Relaxed structures from a DFT study of BH2N(C(CH3)(NCH(CH3)2))(CH(CH3)2) adsorbed on Cu(111)

They can include metastable forms and reference structures, such as a clean host or a free molecule. Learned potentials proposed many of the starting structures, and made any amorphous part.

A slab (BC8Cu100H19N2), relaxed in rev-vdW-DF2 with the first 50 atoms held:
130
Lattice="12.7551 0 0 -6.3776 11.0463 0 0 0 25" pbc="T T F"
Cu 1.275 0.736 6
Cu 3.826 0.736 6
Cu 6.378 0.736 6
Cu 8.929 0.736 6
Cu 11.48 0.736 6
Cu 0 2.946 6
Cu 2.551 2.946 6
Cu 5.102 2.946 6
Cu 7.653 2.946 6
Cu 10.204 2.946 6
Cu -1.276 5.155 6
Cu 1.275 5.155 6
Cu 3.826 5.155 6
Cu 6.378 5.155 6
Cu 8.929 5.155 6
Cu -2.551 7.364 6
Cu 0 7.364 6
Cu 2.551 7.364 6
Cu 5.102 7.364 6
Cu 7.653 7.364 6
Cu -3.827 9.573 6
Cu -1.276 9.573 6
Cu 1.275 9.573 6
Cu 3.826 9.573 6
Cu 6.378 9.573 6
Cu 0 0 8.083
Cu 2.551 0 8.083
Cu 5.102 0 8.083
Cu 7.653 0 8.083
Cu 10.204 0 8.083
Cu -1.276 2.209 8.083
Cu 1.276 2.209 8.083
Cu 3.826 2.209 8.083
Cu 6.378 2.209 8.083
Cu 8.929 2.209 8.083
Cu -2.551 4.418 8.083
Cu 0 4.418 8.083
Cu 2.551 4.418 8.083
Cu 5.102 4.418 8.083
Cu 7.653 4.418 8.083
Cu -3.827 6.628 8.083
Cu -1.276 6.628 8.083
Cu 1.275 6.628 8.083
Cu 3.826 6.628 8.083
Cu 6.378 6.628 8.083
Cu -5.102 8.837 8.083
Cu -2.551 8.837 8.083
Cu 0 8.837 8.083
Cu 2.551 8.837 8.083
Cu 5.102 8.837 8.083
Cu -0.001 1.474 10.143
Cu 2.55 1.475 10.136
Cu 5.091 1.479 10.142
Cu 7.646 1.474 10.146
Cu 1.268 3.684 10.136
Cu 6.376 3.682 10.139
Cu -0.009 5.896 10.141
Cu 7.647 5.891 10.14
Cu -3.829 8.108 10.142
Cu -1.286 8.108 10.144
Cu 6.367 8.096 10.142
Cu -5.101 10.314 10.136
Cu -2.557 10.314 10.145
Cu -0.013 10.316 10.137
Cu 10.201 1.475 10.15
Cu -1.282 3.684 10.15
Cu 3.822 3.719 10.19
Cu 8.925 3.682 10.151
Cu -2.558 5.896 10.151
Cu 2.563 5.89 10.203
Cu 5.081 5.883 10.188
Cu 1.276 8.092 10.162
Cu 3.811 8.103 10.18
Cu 2.557 10.303 10.171
Cu 5.088 10.31 10.161
Cu 1.269 0.74 12.214
Cu 3.815 0.74 12.207
Cu 6.362 0.747 12.213
Cu 8.921 0.752 12.206
Cu 11.479 0.759 12.207
Cu -0.019 2.943 12.212
Cu 2.52 2.925 12.163
Cu 5.116 2.937 12.185
Cu 7.653 2.947 12.218
Cu 10.195 2.951 12.219
Cu 1.219 5.14 12.181
Cu 6.398 5.146 12.193
Cu -1.301 5.155 12.219
Cu 8.925 5.154 12.217
Cu -2.568 7.369 12.216
Cu -0.043 7.363 12.199
Cu 5.104 7.381 12.214
Cu 7.656 7.363 12.18
Cu -3.829 9.58 12.213
Cu -1.299 9.582 12.215
Cu 1.219 9.608 12.178
Cu 6.411 9.597 12.18
Cu 2.498 7.362 12.258
Cu 3.844 9.595 12.284
Cu 3.832 5.169 12.427
B 3.731 8.061 13.903
H 2.573 7.585 14.012
H 2.951 3.434 14.125
H 3.738 9.303 14.068
H 6.058 8.876 14.437
N 3.867 5.225 14.501
N 4.71 7.382 14.79
H 7.316 6.707 14.851
C 3.28 3.971 15.045
H 5.209 2.968 15.178
H 1.304 4.848 15.21
C 4.448 6.104 15.273
C 5.828 8.234 15.312
C 7.12 7.478 15.615
H 7.958 8.191 15.578
H 3.817 1.983 15.662
C 4.249 2.994 15.718
C 1.985 4.23 15.816
H 1.483 3.271 16.013
H 4.479 9.715 16.17
C 5.406 9.186 16.433
H 7.13 7.006 16.605
H 6.196 9.939 16.575
C 4.81 5.822 16.712
H 4.442 3.217 16.775
H 2.142 4.734 16.78
H 5.701 5.181 16.77
H 3.992 5.293 17.209
H 5.001 6.742 17.267
H 5.256 8.678 17.397

A slab (BC8Cu100H19N2), relaxed in rev-vdW-DF2 with the first 50 atoms held:
130
Lattice="12.7551 0 0 -6.3776 11.0463 0 0 0 25" pbc="T T F"
Cu 1.275 0.736 6
Cu 3.826 0.736 6
Cu 6.378 0.736 6
Cu 8.929 0.736 6
Cu 11.48 0.736 6
Cu 0 2.946 6
Cu 2.551 2.946 6
Cu 5.102 2.946 6
Cu 7.653 2.946 6
Cu 10.204 2.946 6
Cu -1.276 5.155 6
Cu 1.275 5.155 6
Cu 3.826 5.155 6
Cu 6.378 5.155 6
Cu 8.929 5.155 6
Cu -2.551 7.364 6
Cu 0 7.364 6
Cu 2.551 7.364 6
Cu 5.102 7.364 6
Cu 7.653 7.364 6
Cu -3.827 9.573 6
Cu -1.276 9.573 6
Cu 1.275 9.573 6
Cu 3.826 9.573 6
Cu 6.378 9.573 6
Cu 0 0 8.083
Cu 2.551 0 8.083
Cu 5.102 0 8.083
Cu 7.653 0 8.083
Cu 10.204 0 8.083
Cu -1.276 2.209 8.083
Cu 1.276 2.209 8.083
Cu 3.826 2.209 8.083
Cu 6.378 2.209 8.083
Cu 8.929 2.209 8.083
Cu -2.551 4.418 8.083
Cu 0 4.418 8.083
Cu 2.551 4.418 8.083
Cu 5.102 4.418 8.083
Cu 7.653 4.418 8.083
Cu -3.827 6.628 8.083
Cu -1.276 6.628 8.083
Cu 1.275 6.628 8.083
Cu 3.826 6.628 8.083
Cu 6.378 6.628 8.083
Cu -5.102 8.837 8.083
Cu -2.551 8.837 8.083
Cu 0 8.837 8.083
Cu 2.551 8.837 8.083
Cu 5.102 8.837 8.083
Cu 2.544 1.481 10.147
Cu 5.098 1.473 10.139
Cu 7.649 1.477 10.148
Cu 10.202 1.473 10.138
Cu 6.377 3.691 10.142
Cu 8.924 3.69 10.14
Cu -2.56 5.895 10.14
Cu 7.646 5.899 10.145
Cu -3.835 8.102 10.149
Cu -1.291 8.105 10.142
Cu 1.265 8.106 10.141
Cu 3.828 8.101 10.14
Cu 6.377 8.101 10.144
Cu -5.11 10.311 10.141
Cu -2.56 10.306 10.14
Cu -0.007 10.313 10.15
Cu 2.547 10.311 10.147
Cu 5.104 10.309 10.137
Cu 0.002 1.507 10.189
Cu -1.249 3.675 10.196
Cu 1.255 3.687 10.199
Cu 3.821 3.693 10.157
Cu 0.006 5.892 10.164
Cu 2.544 5.887 10.177
Cu 5.084 5.887 10.174
Cu 1.277 0.71 12.191
Cu 3.824 0.728 12.182
Cu 6.374 0.736 12.216
Cu 8.915 0.737 12.208
Cu 11.461 0.713 12.173
Cu 2.563 2.938 12.207
Cu 5.136 2.926 12.181
Cu 7.649 2.949 12.22
Cu 10.168 2.945 12.17
Cu -1.32 5.185 12.193
Cu 6.387 5.159 12.211
Cu 8.913 5.164 12.212
Cu -2.572 7.378 12.217
Cu -0.026 7.403 12.197
Cu 2.543 7.432 12.172
Cu 5.099 7.382 12.203
Cu 7.641 7.37 12.218
Cu -3.838 9.572 12.214
Cu -1.291 9.584 12.215
Cu 1.262 9.595 12.218
Cu 3.823 9.587 12.213
Cu 6.37 9.574 12.211
Cu 1.226 5.194 12.254
Cu 3.841 5.151 12.278
Cu 0.011 2.934 12.432
B 2.453 4.484 13.889
H 1.434 5.215 14
H 10.871 2.671 14.141
H 3.516 5.128 14.053
H 4.385 2.993 14.445
N 0.119 2.875 14.505
H 3.249 0.751 14.843
N 2.396 3.307 14.792
H 11.727 0.502 15.137
C -1.248 2.668 15.056
C 1.18 2.837 15.27
C 3.718 2.829 15.316
H -1.606 4.795 15.269
H 4.848 1.021 15.559
H 10.14 1.113 15.637
C 3.794 1.332 15.607
C 11.223 1.306 15.697
C -1.731 3.875 15.861
H 9.952 3.758 16.082
H 4.221 4.763 16.184
C 4.28 3.697 16.444
H 3.412 1.056 16.599
H 5.341 3.444 16.593
H 1.1 1.244 16.726
C 1.145 2.342 16.697
H 11.515 1.239 16.753
H -1.201 4.005 16.815
H 0.254 2.721 17.205
H 2.018 2.674 17.26
H 3.765 3.544 17.404

A slab (BC8Cu100H19N2), relaxed in rev-vdW-DF2 with the first 50 atoms held:
130
Lattice="12.7551 0 0 -6.3776 11.0463 0 0 0 25" pbc="T T F"
Cu 1.275 0.736 6
Cu 3.826 0.736 6
Cu 6.378 0.736 6
Cu 8.929 0.736 6
Cu 11.48 0.736 6
Cu 0 2.946 6
Cu 2.551 2.946 6
Cu 5.102 2.946 6
Cu 7.653 2.946 6
Cu 10.204 2.946 6
Cu -1.276 5.155 6
Cu 1.275 5.155 6
Cu 3.826 5.155 6
Cu 6.378 5.155 6
Cu 8.929 5.155 6
Cu -2.551 7.364 6
Cu 0 7.364 6
Cu 2.551 7.364 6
Cu 5.102 7.364 6
Cu 7.653 7.364 6
Cu -3.827 9.573 6
Cu -1.276 9.573 6
Cu 1.275 9.573 6
Cu 3.826 9.573 6
Cu 6.378 9.573 6
Cu 0 0 8.083
Cu 2.551 0 8.083
Cu 5.102 0 8.083
Cu 7.653 0 8.083
Cu 10.204 0 8.083
Cu -1.276 2.209 8.083
Cu 1.276 2.209 8.083
Cu 3.826 2.209 8.083
Cu 6.378 2.209 8.083
Cu 8.929 2.209 8.083
Cu -2.551 4.418 8.083
Cu 0 4.418 8.083
Cu 2.551 4.418 8.083
Cu 5.102 4.418 8.083
Cu 7.653 4.418 8.083
Cu -3.827 6.628 8.083
Cu -1.276 6.628 8.083
Cu 1.275 6.628 8.083
Cu 3.826 6.628 8.083
Cu 6.378 6.628 8.083
Cu -5.102 8.837 8.083
Cu -2.551 8.837 8.083
Cu 0 8.837 8.083
Cu 2.551 8.837 8.083
Cu 5.102 8.837 8.083
Cu -0.008 1.478 10.141
Cu 7.648 1.473 10.139
Cu -1.286 3.69 10.143
Cu 6.362 3.676 10.15
Cu 8.925 3.689 10.142
Cu -2.557 5.895 10.144
Cu -0.014 5.898 10.136
Cu 7.653 5.896 10.135
Cu -3.828 8.102 10.135
Cu -1.286 8.106 10.141
Cu 1.268 8.102 10.146
Cu 6.377 8.103 10.143
Cu -5.109 10.312 10.135
Cu -0.001 10.31 10.138
Cu 2.565 1.471 10.205
Cu 5.081 1.468 10.193
Cu 10.198 1.478 10.15
Cu 1.275 3.675 10.159
Cu 3.814 3.684 10.186
Cu 2.556 5.886 10.168
Cu 5.088 5.893 10.159
Cu 3.824 8.104 10.15
Cu -2.555 10.347 10.19
Cu 2.548 10.31 10.15
Cu 5.096 10.312 10.15
Cu 1.222 0.723 12.181
Cu 6.401 0.726 12.191
Cu 8.928 0.736 12.215
Cu 11.457 0.738 12.219
Cu -0.045 2.946 12.199
Cu 7.655 2.945 12.178
Cu 5.099 2.957 12.242
Cu 10.187 2.951 12.215
Cu -1.3 5.163 12.215
Cu 1.217 5.19 12.176
Cu 6.409 5.18 12.179
Cu 8.925 5.162 12.213
Cu -2.563 7.368 12.206
Cu -0.016 7.374 12.212
Cu 2.542 7.382 12.205
Cu 5.103 7.39 12.206
Cu 7.646 7.368 12.214
Cu -3.858 9.553 12.162
Cu -1.26 9.563 12.182
Cu 1.277 9.575 12.217
Cu 3.818 9.58 12.219
Cu 6.36 9.573 12.212
Cu 2.493 2.946 12.253
Cu 3.842 5.183 12.278
Cu 3.84 0.743 12.431
B 3.705 3.679 13.899
H 2.547 3.206 14.013
H 3.729 4.92 14.07
H -3.486 10.077 14.137
N 3.862 0.794 14.51
H 6.062 4.456 14.453
H 7.306 2.296 14.703
N 4.697 2.966 14.74
H -1.237 9.52 14.984
C -3.121 10.594 15.055
C 4.328 1.725 15.286
C 5.826 3.777 15.299
H 1.32 0.477 15.354
C 7.1 2.974 15.549
H 7.948 3.67 15.628
H -2.575 8.625 15.734
C -2.107 9.618 15.653
C -4.388 10.824 15.879
H -4.923 9.868 15.98
H 4.501 5.22 16.255
H 7.078 2.376 16.471
C 5.436 4.684 16.47
H 6.228 5.435 16.614
H -1.743 9.901 16.65
C 4.37 1.645 16.791
H 2.179 0.166 16.889
H 4.2 0.638 17.165
H 5.329 1.999 17.18
H 3.591 2.312 17.195
H 5.319 4.138 17.416

A slab (BC8Cu100H19N2), relaxed in rev-vdW-DF2 with the first 50 atoms held:
130
Lattice="12.7551 0 0 -6.3776 11.0463 0 0 0 25" pbc="T T F"
Cu 1.275 0.736 6
Cu 3.826 0.736 6
Cu 6.378 0.736 6
Cu 8.929 0.736 6
Cu 11.48 0.736 6
Cu 0 2.946 6
Cu 2.551 2.946 6
Cu 5.102 2.946 6
Cu 7.653 2.946 6
Cu 10.204 2.946 6
Cu -1.276 5.155 6
Cu 1.275 5.155 6
Cu 3.826 5.155 6
Cu 6.378 5.155 6
Cu 8.929 5.155 6
Cu -2.551 7.364 6
Cu 0 7.364 6
Cu 2.551 7.364 6
Cu 5.102 7.364 6
Cu 7.653 7.364 6
Cu -3.827 9.573 6
Cu -1.276 9.573 6
Cu 1.275 9.573 6
Cu 3.826 9.573 6
Cu 6.378 9.573 6
Cu 0 0 8.083
Cu 2.551 0 8.083
Cu 5.102 0 8.083
Cu 7.653 0 8.083
Cu 10.204 0 8.083
Cu -1.276 2.209 8.083
Cu 1.276 2.209 8.083
Cu 3.826 2.209 8.083
Cu 6.378 2.209 8.083
Cu 8.929 2.209 8.083
Cu -2.551 4.418 8.083
Cu 0 4.418 8.083
Cu 2.551 4.418 8.083
Cu 5.102 4.418 8.083
Cu 7.653 4.418 8.083
Cu -3.827 6.628 8.083
Cu -1.276 6.628 8.083
Cu 1.275 6.628 8.083
Cu 3.826 6.628 8.083
Cu 6.378 6.628 8.083
Cu -5.102 8.837 8.083
Cu -2.551 8.837 8.083
Cu 0 8.837 8.083
Cu 2.551 8.837 8.083
Cu 5.102 8.837 8.083
Cu -0.006 1.473 10.142
Cu 2.542 1.471 10.133
Cu 5.098 1.479 10.133
Cu 7.652 1.477 10.141
Cu 10.204 1.475 10.143
Cu -1.28 3.679 10.141
Cu 1.269 3.68 10.134
Cu 3.819 3.683 10.142
Cu 6.374 3.687 10.149
Cu 8.926 3.685 10.149
Cu -2.557 5.897 10.141
Cu -0.01 5.903 10.142
Cu 5.1 5.894 10.148
Cu 7.646 5.894 10.15
Cu -3.836 8.101 10.139
Cu 6.371 8.105 10.147
Cu -5.103 10.313 10.14
Cu 5.102 10.315 10.136
Cu 2.547 5.908 10.162
Cu -1.279 8.124 10.2
Cu 1.272 8.112 10.183
Cu 3.807 8.098 10.172
Cu -2.524 10.291 10.193
Cu -0.02 10.299 10.207
Cu 2.53 10.311 10.163
Cu 1.264 0.74 12.202
Cu 3.808 0.769 12.152
Cu 6.372 0.792 12.18
Cu 8.929 0.772 12.197
Cu 11.476 0.752 12.212
Cu -0.012 2.94 12.207
Cu 2.537 2.947 12.206
Cu 5.094 2.964 12.21
Cu 7.647 2.966 12.217
Cu 10.196 2.954 12.211
Cu 1.259 5.117 12.171
Cu 3.829 5.148 12.199
Cu -1.296 5.152 12.179
Cu 6.369 5.161 12.22
Cu 8.913 5.156 12.213
Cu -0.003 7.343 12.235
Cu -2.589 7.35 12.195
Cu 5.098 7.367 12.209
Cu 7.635 7.362 12.216
Cu -3.86 9.562 12.183
Cu 3.864 9.605 12.178
Cu 6.373 9.581 12.213
Cu 2.532 7.348 12.29
Cu 1.269 9.611 12.259
Cu -1.283 9.548 12.463
B 1.26 8.224 13.956
H 1.43 9.478 13.982
H 4.051 0.228 14.079
H 2.341 7.62 14.078
H -0.893 5.263 14.52
H 1.671 5.382 14.506
N -1.233 9.61 14.555
N 0.25 7.833 14.968
H -3.899 9.605 14.981
C -2.06 10.755 15.029
H 6.022 1.027 15.241
C -0.694 8.772 15.397
C -0.927 5.712 15.529
C 1.585 5.749 15.545
H 2.307 0.207 15.616
H -1.858 6.295 15.595
C -3.418 10.366 15.617
C 5.11 0.765 15.801
H 2.499 6.307 15.787
C 0.321 6.567 15.766
H 4.498 1.676 15.885
H 1.536 4.864 16.197
H -0.975 4.89 16.259
H -3.376 9.979 16.644
H 5.405 0.46 16.814
H 0.338 6.862 16.826
C -0.98 8.779 16.883
H -1.577 7.903 17.175
H -1.533 9.665 17.181
H -0.039 8.752 17.452
